Relaxed structures from a DFT study of the etch step *HfCl3 + HF(g) → *HfCl3-F + H (on 1 O) (HF splitting its H-F bond) on chlorinated monoclinic HfO2(-111), with 2.3 terminal Cl and 6.9 bridging Cl per nm²

They can include metastable forms and reference structures, such as a clean host or a free molecule. Learned potentials proposed many of the starting structures, and made any amorphous part.

A slab (Cl24FHHf36O60), relaxed in r2SCAN+rVV10 with the first 42 atoms held:
122
Lattice="11.8704 0 0 -4.9449 11.0328 0 0 0 27.5" pbc="T T F"
Cl 4.511 2.11 6
Cl -1.092 5.788 6.001
Cl 5.171 9.465 6
Cl -0.351 2.509 6.469
Cl 5.913 6.187 6.468
Cl 0.31 9.863 6.469
Cl 7.944 3.608 6.684
Cl 2.34 7.286 6.684
Cl -3.265 10.963 6.684
Cl 7.888 0.628 6.99
Cl 2.283 4.305 6.99
Cl -3.322 7.982 6.99
O 10.39 0.469 8.192
Hf 9.594 2.335 8.177
O 4.785 4.146 8.191
Hf 3.989 6.012 8.177
O -0.821 7.824 8.192
Hf -1.616 9.69 8.177
Hf 3.752 2.41 8.281
Hf -1.853 6.087 8.281
Hf 4.413 9.765 8.281
O 4.139 0.48 8.472
O -1.466 4.158 8.473
O 4.799 7.835 8.473
Hf 6.124 0.074 8.667
Hf 0.519 3.752 8.666
Hf 6.784 7.429 8.666
O 1.78 2.051 8.759
O 8.045 5.729 8.76
O 2.44 9.406 8.759
Hf 0.452 0.42 8.874
Hf 6.717 4.098 8.874
Hf 1.112 7.775 8.874
O 5.896 2.092 9.122
O 0.29 5.77 9.121
O 6.556 9.447 9.121
O -0.585 2.196 9.509
O 5.681 5.873 9.509
O 0.076 9.551 9.509
O 8.383 2.891 9.671
O 2.777 6.569 9.671
O -2.828 10.246 9.671
O 3.759 2.921 10.388
O -1.844 6.598 10.39
O 4.419 10.278 10.387
O 6.623 0.191 10.748
O 1.019 3.867 10.747
O 7.284 7.545 10.746
O 0.23 0.29 10.985
O 6.495 3.967 10.985
O 0.889 7.643 10.986
Hf 5.438 2.033 11.284
Hf -0.164 5.708 11.281
Hf 6.096 9.389 11.283
O 4.191 0.409 11.451
O -1.412 4.088 11.452
O 4.852 7.764 11.45
Hf -0.272 2.315 11.624
Hf 5.992 5.992 11.622
Hf 0.387 9.671 11.623
Hf 8.528 3.477 11.667
Hf 2.922 7.155 11.667
Hf -2.683 10.832 11.668
O 9.673 1.692 11.827
O 4.067 5.369 11.826
O -1.538 9.044 11.832
Hf 8.429 0.063 11.981
Hf 2.826 3.738 11.983
Hf -2.787 7.418 11.977
O 1.756 1.818 12.299
O 8.021 5.498 12.294
O 2.414 9.176 12.293
O 7.239 1.91 12.517
O 1.634 5.584 12.517
O -3.974 9.264 12.515
O 4.498 2.845 12.882
O -1.107 6.52 12.886
O 5.156 10.2 12.881
O -0.121 2.906 13.643
O 6.147 6.584 13.641
O 0.531 10.256 13.644
O 3.239 7.263 13.749
O 8.845 3.589 13.751
O -2.361 10.933 13.751
O 7.973 0.001 14.145
O 2.37 3.677 14.148
O -3.229 7.359 14.14
Hf 1.549 1.674 14.416
Hf 7.811 5.355 14.411
Hf 2.209 9.034 14.411
O 0.206 0.059 14.502
O 6.475 3.736 14.507
O 0.868 7.411 14.499
Hf 7.731 2.022 14.575
Hf 2.131 5.697 14.573
Hf -3.478 9.38 14.572
O 9.716 1.624 14.802
O 4.116 5.3 14.798
O -1.494 8.972 14.841
Hf 4.501 3.369 14.994
Hf -1.101 7.042 14.964
Hf 5.16 10.726 14.992
O 3.47 1.626 15.105
Hf -1.354 3.443 15.136
O -2.145 5.31 15.121
Hf 4.912 7.121 15.134
O 4.127 8.984 15.108
Hf -0.688 10.797 15.148
Cl 5.984 1.471 16.273
Cl 0.374 5.159 16.266
Cl 6.646 8.821 16.264
Cl 0.311 2.176 16.605
Cl 6.576 5.842 16.605
Cl 0.992 9.524 16.598
Cl 8.592 3.257 16.81
Cl 2.987 6.936 16.805
Cl -2.64 10.63 16.797
Cl 3.762 3.674 17.275
Cl -1.87 7.303 17.303
Cl 4.444 11.022 17.281
H -1.122 8.81 18.653
F -0.765 9.503 19.168

A slab (Cl24FHHf36O60), relaxed in r2SCAN+rVV10 with the first 42 atoms held:
122
Lattice="11.8704 0 0 -4.9449 11.0328 0 0 0 27.5" pbc="T T F"
Cl 4.511 2.11 6
Cl -1.092 5.788 6.001
Cl 5.171 9.465 6
Cl -0.351 2.509 6.469
Cl 5.913 6.187 6.468
Cl 0.31 9.863 6.469
Cl 7.944 3.608 6.684
Cl 2.34 7.286 6.684
Cl -3.265 10.963 6.684
Cl 7.888 0.628 6.99
Cl 2.283 4.305 6.99
Cl -3.322 7.982 6.99
O 10.39 0.469 8.192
Hf 9.594 2.335 8.177
O 4.785 4.146 8.191
Hf 3.989 6.012 8.177
O -0.821 7.824 8.192
Hf -1.616 9.69 8.177
Hf 3.752 2.41 8.281
Hf -1.853 6.087 8.281
Hf 4.413 9.765 8.281
O 4.139 0.48 8.472
O -1.466 4.158 8.473
O 4.799 7.835 8.473
Hf 6.124 0.074 8.667
Hf 0.519 3.752 8.666
Hf 6.784 7.429 8.666
O 1.78 2.051 8.759
O 8.045 5.729 8.76
O 2.44 9.406 8.759
Hf 0.452 0.42 8.874
Hf 6.717 4.098 8.874
Hf 1.112 7.775 8.874
O 5.896 2.092 9.122
O 0.29 5.77 9.121
O 6.556 9.447 9.121
O -0.585 2.196 9.509
O 5.681 5.873 9.509
O 0.076 9.551 9.509
O 8.383 2.891 9.671
O 2.777 6.569 9.671
O -2.828 10.246 9.671
O 3.762 2.922 10.39
O -1.846 6.6 10.387
O 4.42 10.275 10.386
O 6.624 0.19 10.747
O 1.021 3.868 10.746
O 7.282 7.545 10.747
O 0.229 0.29 10.985
O 6.493 3.966 10.985
O 0.89 7.645 10.986
Hf 5.443 2.029 11.279
Hf -0.168 5.712 11.283
Hf 6.1 9.386 11.282
O 4.193 0.41 11.448
O -1.411 4.087 11.447
O 4.85 7.763 11.45
Hf -0.273 2.314 11.624
Hf 5.991 5.992 11.623
Hf 0.385 9.673 11.63
Hf 8.529 3.481 11.664
Hf 2.922 7.155 11.668
Hf -2.682 10.834 11.668
O 9.673 1.692 11.83
O 4.066 5.365 11.835
O -1.537 9.048 11.828
Hf 8.431 0.06 11.978
Hf 2.817 3.737 11.977
Hf -2.781 7.419 11.981
O 1.755 1.821 12.294
O 8.019 5.5 12.292
O 2.411 9.175 12.3
O 7.241 1.911 12.509
O 1.631 5.584 12.517
O -3.969 9.267 12.508
O 4.494 2.83 12.889
O -1.108 6.522 12.882
O 5.155 10.193 12.879
O -0.117 2.909 13.642
O 6.136 6.579 13.643
O 8.853 3.592 13.744
O 0.529 10.266 13.654
O 3.24 7.257 13.752
O -2.357 10.952 13.753
O 7.98 0.004 14.14
O 2.379 3.675 14.144
O -3.236 7.358 14.143
Hf 1.548 1.673 14.416
Hf 7.816 5.359 14.411
Hf 2.2 9.037 14.417
O 0.202 0.061 14.49
O 6.475 3.743 14.485
O 0.869 7.413 14.509
Hf 7.741 2.026 14.557
Hf 2.126 5.7 14.569
Hf -3.478 9.381 14.57
O 9.723 1.625 14.805
O 4.108 5.291 14.839
O -1.491 8.978 14.8
Hf 4.507 3.36 14.96
Hf -1.104 7.05 14.994
Hf 5.158 10.724 14.986
Hf -1.349 3.446 15.136
O -2.137 5.309 15.113
Hf 4.908 7.122 15.139
O 4.116 8.986 15.111
O 3.452 1.633 15.167
Hf -0.699 10.798 15.169
Cl 6.005 1.481 16.233
Cl 6.631 8.809 16.248
Cl 0.387 5.142 16.267
Cl 0.317 2.167 16.607
Cl 6.582 5.841 16.604
Cl 0.98 9.536 16.614
Cl 8.593 3.263 16.803
Cl 2.98 6.946 16.813
Cl -2.688 10.572 16.77
Cl 3.81 3.699 17.321
Cl -1.809 7.343 17.287
Cl 4.465 11.023 17.284
H 4.007 1.871 18.267
F 4.199 0.98 18.505

A slab (Cl24FHHf36O60), relaxed in r2SCAN+rVV10 with the first 42 atoms held:
122
Lattice="11.8704 0 0 -4.9449 11.0328 0 0 0 27.5" pbc="T T F"
Cl 4.511 2.11 6
Cl -1.092 5.788 6.001
Cl 5.171 9.465 6
Cl -0.351 2.509 6.469
Cl 5.913 6.187 6.468
Cl 0.31 9.863 6.469
Cl 7.944 3.608 6.684
Cl 2.34 7.286 6.684
Cl -3.265 10.963 6.684
Cl 7.888 0.628 6.99
Cl 2.283 4.305 6.99
Cl -3.322 7.982 6.99
O 10.39 0.469 8.192
Hf 9.594 2.335 8.177
O 4.785 4.146 8.191
Hf 3.989 6.012 8.177
O -0.821 7.824 8.192
Hf -1.616 9.69 8.177
Hf 3.752 2.41 8.281
Hf -1.853 6.087 8.281
Hf 4.413 9.765 8.281
O 4.139 0.48 8.472
O -1.466 4.158 8.473
O 4.799 7.835 8.473
Hf 6.124 0.074 8.667
Hf 0.519 3.752 8.666
Hf 6.784 7.429 8.666
O 1.78 2.051 8.759
O 8.045 5.729 8.76
O 2.44 9.406 8.759
Hf 0.452 0.42 8.874
Hf 6.717 4.098 8.874
Hf 1.112 7.775 8.874
O 5.896 2.092 9.122
O 0.29 5.77 9.121
O 6.556 9.447 9.121
O -0.585 2.196 9.509
O 5.681 5.873 9.509
O 0.076 9.551 9.509
O 8.383 2.891 9.671
O 2.777 6.569 9.671
O -2.828 10.246 9.671
O 3.769 2.937 10.402
O -1.841 6.613 10.394
O 4.419 10.277 10.386
O 6.633 0.191 10.747
O 1.02 3.878 10.745
O 7.281 7.542 10.743
O 0.229 0.299 10.988
O 6.501 3.977 10.995
O 0.899 7.632 10.987
Hf 5.436 2.024 11.301
Hf -0.17 5.714 11.294
Hf 6.107 9.394 11.285
O 4.203 0.407 11.409
O -1.416 4.099 11.459
O 4.853 7.766 11.473
Hf -0.27 2.325 11.628
Hf 6.002 5.997 11.627
Hf 0.406 9.651 11.57
Hf 8.527 3.488 11.671
Hf 2.933 7.143 11.682
Hf -2.677 10.862 11.673
O 9.666 1.708 11.832
O 4.077 5.362 11.85
O -1.529 9.062 11.873
Hf 8.435 0.066 11.981
Hf 2.827 3.723 11.994
Hf -2.777 7.436 11.987
O 1.753 1.857 12.282
O 8.028 5.524 12.325
O 2.419 9.173 12.308
O 7.236 1.925 12.516
O -3.985 9.257 12.507
O 1.628 5.55 12.554
O 4.471 2.782 12.929
O -1.092 6.55 12.893
O 5.157 10.224 12.876
O -0.116 2.91 13.645
O 0.469 10.123 13.591
O 6.157 6.571 13.663
O -2.454 10.993 13.692
O 8.829 3.614 13.765
O 3.214 7.223 13.763
H -0.402 9.85 13.974
O 7.918 0.008 14.133
O 2.408 3.609 14.215
O -3.138 7.46 14.18
Hf 1.584 1.654 14.429
Hf 7.801 5.36 14.444
Hf 2.177 9.031 14.437
O 0.178 0.088 14.542
O 6.449 3.729 14.549
Hf 7.721 2.026 14.571
Hf 2.119 5.672 14.596
O 0.843 7.429 14.555
Hf -3.434 9.478 14.563
O 9.698 1.635 14.803
O 4.097 5.251 14.872
Hf -1.124 7.135 15.017
Hf 5.142 10.727 14.982
Hf 4.469 3.279 15.05
Hf -1.356 3.471 15.123
O -2.144 5.37 15.135
Hf 4.886 7.101 15.128
O 4.117 8.98 15.053
O -1.41 9.209 15.088
O 3.468 1.447 15.401
F 1.061 9.714 16.067
Cl 6.595 8.762 16.159
Cl 0.365 5.144 16.264
Hf -0.749 10.79 16.325
Cl 6.115 1.513 16.404
Cl 0.288 2.195 16.6
Cl 6.571 5.841 16.63
Cl 8.64 3.303 16.825
Cl 2.898 7.048 16.781
Cl -3.079 10.55 16.999
Cl 3.791 3.694 17.342
Cl 4.419 10.988 17.274
Cl -1.587 7.43 17.378
Cl -0.333 10.801 18.613

A slab (Cl24FHHf36O60), relaxed in r2SCAN+rVV10 with the first 42 atoms held:
122
Lattice="11.8704 0 0 -4.9449 11.0328 0 0 0 27.5" pbc="T T F"
Cl 4.511 2.11 6
Cl -1.092 5.788 6.001
Cl 5.171 9.465 6
Cl -0.351 2.509 6.469
Cl 5.913 6.187 6.468
Cl 0.31 9.863 6.469
Cl 7.944 3.608 6.684
Cl 2.34 7.286 6.684
Cl -3.265 10.963 6.684
Cl 7.888 0.628 6.99
Cl 2.283 4.305 6.99
Cl -3.322 7.982 6.99
O 10.39 0.469 8.192
Hf 9.594 2.335 8.177
O 4.785 4.146 8.191
Hf 3.989 6.012 8.177
O -0.821 7.824 8.192
Hf -1.616 9.69 8.177
Hf 3.752 2.41 8.281
Hf -1.853 6.087 8.281
Hf 4.413 9.765 8.281
O 4.139 0.48 8.472
O -1.466 4.158 8.473
O 4.799 7.835 8.473
Hf 6.124 0.074 8.667
Hf 0.519 3.752 8.666
Hf 6.784 7.429 8.666
O 1.78 2.051 8.759
O 8.045 5.729 8.76
O 2.44 9.406 8.759
Hf 0.452 0.42 8.874
Hf 6.717 4.098 8.874
Hf 1.112 7.775 8.874
O 5.896 2.092 9.122
O 0.29 5.77 9.121
O 6.556 9.447 9.121
O -0.585 2.196 9.509
O 5.681 5.873 9.509
O 0.076 9.551 9.509
O 8.383 2.891 9.671
O 2.777 6.569 9.671
O -2.828 10.246 9.671
O 3.75 2.913 10.382
O -1.846 6.598 10.39
O 4.411 10.269 10.398
O 1.002 3.871 10.742
O 6.616 0.166 10.754
O 7.284 7.553 10.754
O 0.233 0.285 10.981
O 6.492 3.97 10.988
O 0.888 7.63 10.97
Hf 5.424 2.047 11.306
Hf -0.175 5.697 11.291
Hf 6.091 9.402 11.29
O 4.22 0.396 11.511
O -1.422 4.087 11.49
O 4.855 7.773 11.474
Hf -0.278 2.311 11.614
Hf 5.997 5.995 11.615
Hf 0.393 9.611 11.55
Hf 8.511 3.451 11.691
Hf 2.925 7.148 11.679
Hf -2.674 10.838 11.68
O 9.673 1.687 11.803
O 4.068 5.382 11.802
O -1.533 9.047 11.823
Hf 8.428 0.078 12.007
Hf 2.81 3.765 11.972
Hf -2.782 7.417 11.983
O 1.747 1.817 12.285
O 8.032 5.493 12.3
O 2.403 9.151 12.328
O 7.243 1.904 12.5
O 1.627 5.591 12.534
O -3.951 9.285 12.531
O 4.447 2.918 12.868
O -1.091 6.553 12.878
O 5.166 10.252 12.886
O -0.162 2.859 13.639
O 6.176 6.594 13.632
H 1.072 10.857 13.604
O 0.494 10.07 13.667
O 8.764 3.539 13.79
O 3.254 7.209 13.761
O -2.329 10.984 13.792
O 2.34 3.67 14.118
O -3.21 7.376 14.148
O 2.908 10.992 14.15
F 5.549 1.286 14.316
Hf 1.509 1.701 14.406
Hf 7.813 5.344 14.407
O 0.229 0.04 14.529
O 6.451 3.761 14.54
Hf 2.279 8.932 14.482
Hf 2.152 5.648 14.632
O 0.882 7.393 14.561
Hf -3.442 9.38 14.589
Hf 7.581 2.011 14.711
O 9.609 1.586 14.795
O 4.153 5.274 14.795
O -1.456 9.021 14.87
Hf 4.478 3.309 15.027
Hf -1.098 7.054 14.989
O 4.236 8.963 15.014
Hf 5.19 10.736 14.998
Hf -1.414 3.41 15.116
O -2.137 5.301 15.051
Hf 4.961 7.08 15.126
O 3.301 1.67 15.335
Hf -0.757 10.898 15.283
Cl 0.33 5.118 16.251
Cl 6.69 8.814 16.29
Cl 0.231 2.116 16.597
Cl 6.585 5.83 16.628
Cl 1.069 9.767 16.602
Cl 2.938 7.109 16.743
Cl 5.927 1.911 16.816
Cl 8.675 3.282 16.87
Cl -2.578 10.552 16.934
Cl 3.358 3.92 17.156
Cl -1.809 7.307 17.288
Cl 4.374 10.958 17.27
